Relaxed surfaces of La2Se3 (I-42d)

Miller indices refer to the conventional cell with roughly a = 9.1 Å, c = 27.1 Å. A slab's termination, or an adsorbate's site, needn't be the most stable one. Unless it was free, the lattice is the bulk crystal's, which may come from another functional.

A (001) slab (16 La and 24 Se atoms), relaxed in r2SCAN+rVV10:
40
Lattice="9.06 0 0 0 9.06 0 0 0 28.3316" pbc="T T F"
Se 1.689 0.571 7.955
Se 7.371 8.489 7.955
La 8.271 2.139 8.474
La 0.789 6.921 8.474
Se 1.691 4.003 9.073
Se 7.369 5.057 9.073
La 4.53 4.53 9.896
Se 5.235 1.701 10.134
Se 3.825 7.359 10.134
La 2.352 1.069 10.729
La 6.708 7.991 10.729
Se 8.465 1.64 11.318
Se 0.595 7.42 11.318
La 0 4.53 11.804
Se 2.926 3.885 12.393
Se 6.134 5.175 12.393
La 5.783 2.163 13.099
La 3.277 6.897 13.099
Se 2.974 0.721 13.741
Se 6.086 8.339 13.741
Se 8.339 2.974 14.59
Se 0.721 6.086 14.59
La 2.163 3.277 15.233
La 6.897 5.783 15.233
Se 5.175 2.926 15.938
Se 3.885 6.134 15.938
La 4.53 0 16.528
Se 1.64 0.595 17.013
Se 7.42 8.465 17.013
La 7.991 2.352 17.603
La 1.069 6.708 17.603
Se 1.701 3.825 18.198
Se 7.359 5.235 18.198
La 4.53 4.53 18.436
Se 5.057 1.691 19.258
Se 4.003 7.369 19.258
La 2.139 0.789 19.858
La 6.921 8.271 19.858
Se 8.489 1.689 20.377
Se 0.571 7.371 20.377

A (001) slab with CO added as an adsorbate (1 C, 16 La, 1 O and 24 Se atoms), relaxed in r2SCAN+rVV10 with the first 20 atoms held:
42
Lattice="9.06 0 0 0 9.06 0 0 0 28.3316" pbc="T T F"
Se 1.689 0.571 6.705
Se 7.371 8.489 6.705
La 8.271 2.139 7.224
La 0.789 6.921 7.224
Se 1.691 4.003 7.823
Se 7.369 5.057 7.823
La 4.53 4.53 8.646
Se 5.235 1.701 8.884
Se 3.825 7.359 8.884
La 2.352 1.069 9.479
La 6.708 7.991 9.479
Se 8.465 1.64 10.068
Se 0.595 7.42 10.068
La 0 4.53 10.554
Se 2.926 3.885 11.143
Se 6.134 5.175 11.143
La 5.783 2.163 11.849
La 3.277 6.897 11.849
Se 2.974 0.721 12.491
Se 6.086 8.339 12.491
Se 8.339 2.975 13.34
Se 0.721 6.087 13.342
La 2.164 3.279 13.978
La 6.897 5.782 13.984
Se 5.176 2.927 14.686
Se 3.887 6.134 14.692
La 4.532 0.001 15.281
Se 1.648 0.614 15.773
Se 7.428 8.463 15.759
La 8.002 2.348 16.353
La 1.069 6.722 16.353
Se 1.694 3.838 16.936
Se 7.36 5.232 16.949
La 4.533 4.52 17.188
Se 5.078 1.678 17.994
Se 4.008 7.353 18.017
La 2.157 0.784 18.637
La 6.921 8.25 18.601
Se 8.467 1.692 19.141
Se 0.564 7.355 19.136
C 1.919 3.12 20.19
O 1.699 4.064 20.768

A (001) slab with CO added as an adsorbate (1 C, 16 La, 1 O and 24 Se atoms), relaxed in r2SCAN+rVV10 with the first 20 atoms held:
42
Lattice="9.06 0 0 0 9.06 0 0 0 28.3316" pbc="T T F"
Se 1.689 0.571 6.705
Se 7.371 8.489 6.705
La 8.271 2.139 7.224
La 0.789 6.921 7.224
Se 1.691 4.003 7.823
Se 7.369 5.057 7.823
La 4.53 4.53 8.646
Se 5.235 1.701 8.884
Se 3.825 7.359 8.884
La 2.352 1.069 9.479
La 6.708 7.991 9.479
Se 8.465 1.64 10.068
Se 0.595 7.42 10.068
La 0 4.53 10.554
Se 2.926 3.885 11.143
Se 6.134 5.175 11.143
La 5.783 2.163 11.849
La 3.277 6.897 11.849
Se 2.974 0.721 12.491
Se 6.086 8.339 12.491
Se 8.34 2.974 13.343
Se 0.722 6.084 13.341
La 2.163 3.275 13.985
La 6.899 5.785 13.985
Se 5.176 2.93 14.685
Se 3.885 6.134 14.688
La 4.536 -0.001 15.278
Se 1.645 0.601 15.78
Se 7.421 8.458 15.764
La 1.064 6.717 16.35
La 7.996 2.336 16.351
Se 1.703 3.832 16.953
Se 7.366 5.226 16.952
La 4.533 4.534 17.179
Se 5.064 1.691 17.971
Se 4.011 7.37 17.983
La 2.125 0.797 18.643
La 6.936 8.252 18.649
Se 8.479 1.693 19.142
Se 0.602 7.368 19.142
C 4.91 9.033 20.528
O 3.965 0.317 21.066

A (001) slab with CO added as an adsorbate (1 C, 16 La, 1 O and 24 Se atoms), relaxed in r2SCAN+rVV10 with the first 20 atoms held:
42
Lattice="9.06 0 0 0 9.06 0 0 0 28.3316" pbc="T T F"
Se 1.689 0.571 6.705
Se 7.371 8.489 6.705
La 8.271 2.139 7.224
La 0.789 6.921 7.224
Se 1.691 4.003 7.823
Se 7.369 5.057 7.823
La 4.53 4.53 8.646
Se 5.235 1.701 8.884
Se 3.825 7.359 8.884
La 2.352 1.069 9.479
La 6.708 7.991 9.479
Se 8.465 1.64 10.068
Se 0.595 7.42 10.068
La 0 4.53 10.554
Se 2.926 3.885 11.143
Se 6.134 5.175 11.143
La 5.783 2.163 11.849
La 3.277 6.897 11.849
Se 2.974 0.721 12.491
Se 6.086 8.339 12.491
Se 8.339 2.974 13.342
Se 0.722 6.087 13.344
La 2.161 3.272 13.986
La 6.898 5.782 13.984
Se 5.175 2.926 14.687
Se 3.888 6.133 14.688
La 4.523 0.002 15.278
Se 1.638 0.591 15.754
Se 7.417 8.463 15.77
La 7.993 2.349 16.356
La 1.07 6.722 16.351
Se 7.36 5.234 16.949
Se 1.698 3.829 16.951
La 4.53 4.526 17.184
Se 5.061 1.692 18.002
Se 3.999 7.363 18.007
La 2.141 0.824 18.634
La 6.908 8.278 18.612
Se 8.474 1.689 19.138
Se 0.551 7.352 19.134
C 2.791 8.378 20.928
O 3.038 7.654 21.761
